Relaxed surfaces of NaCuS (P63/mmc)

Miller indices refer to the conventional cell with roughly a = 3.9 Å, c = 7.9 Å. A slab's termination, or an adsorbate's site, needn't be the most stable one. Unless it was free, the lattice is the bulk crystal's, which may come from another functional.

A (11-24) slab with CO added as an adsorbate (1 C, 12 Cu, 12 Na, 1 O and 12 S atoms), relaxed in r2SCAN with the first 18 atoms held:
38
Lattice="6.7508 0 0 0 11.2104 0 0 0 21.8227" pbc="T T F"
S 2.234 1.512 5.996
S 4.517 7.117 5.996
Na 3.276 3.997 6.075
Na 3.475 9.602 6.075
Cu 4.194 1.007 6.585
Cu 2.557 6.612 6.585
Cu 1.337 0.053 7.388
Cu 5.414 5.658 7.388
Na 0.047 2.789 7.488
S 0.954 5.602 7.547
Na 6.704 8.394 7.488
S 5.796 11.207 7.547
S 4.45 4.276 8.885
S 2.3 9.881 8.885
Cu 2.201 4.363 8.96
Cu 4.549 9.969 8.96
Na 3.239 1.57 9.141
Na 3.512 7.176 9.141
Na 0.149 0.145 10.174
Na 6.697 5.804 10.327
Cu 1.163 8.573 10.333
Cu 5.586 2.964 10.35
S 5.663 8.655 10.411
S 1.083 3.063 10.469
Na 3.488 4.511 11.732
S 4.332 1.734 11.8
S 2.319 7.271 11.768
Na 3.332 10.128 11.807
Cu 4.57 7.299 11.862
Cu 2.017 1.643 11.959
Cu 5.93 0.655 12.706
S 5.75 5.909 13.118
Na 0.126 8.707 13.12
S 1.131 0.068 13.239
Na 6.478 3.287 13.248
Cu 1.222 5.898 13.183
C 2.138 5.007 14.454
O 2.637 4.62 15.406

A (11-24) slab (12 Cu, 12 Na and 12 S atoms), relaxed in r2SCAN with the first 18 atoms held:
36
Lattice="6.7508 0 0 0 11.2104 0 0 0 21.8227" pbc="T T F"
S 2.234 1.512 5.996
S 4.517 7.117 5.996
Na 3.276 3.997 6.075
Na 3.475 9.602 6.075
Cu 4.194 1.007 6.585
Cu 2.557 6.612 6.585
Cu 1.337 0.053 7.388
Cu 5.414 5.658 7.388
Na 0.047 2.789 7.488
S 0.954 5.602 7.547
Na 6.704 8.394 7.488
S 5.796 11.207 7.547
S 4.45 4.276 8.885
S 2.3 9.881 8.885
Cu 2.201 4.363 8.96
Cu 4.549 9.969 8.96
Na 3.239 1.57 9.141
Na 3.512 7.176 9.141
Na 0.141 0.152 10.18
Na 6.617 5.761 10.184
Cu 5.575 2.968 10.364
S 1.073 3.055 10.436
Cu 1.177 8.573 10.362
S 5.677 8.659 10.437
S 4.326 1.73 11.777
Na 3.416 4.544 11.833
S 2.42 7.329 11.776
Na 3.331 10.149 11.832
Cu 2.033 1.677 11.934
Cu 4.703 7.274 11.93
Cu 5.926 0.713 12.736
Cu 0.815 6.322 12.74
Na 6.638 3.329 13.242
Na 0.091 8.936 13.241
S 1.138 0.207 13.317
S 5.603 5.82 13.328
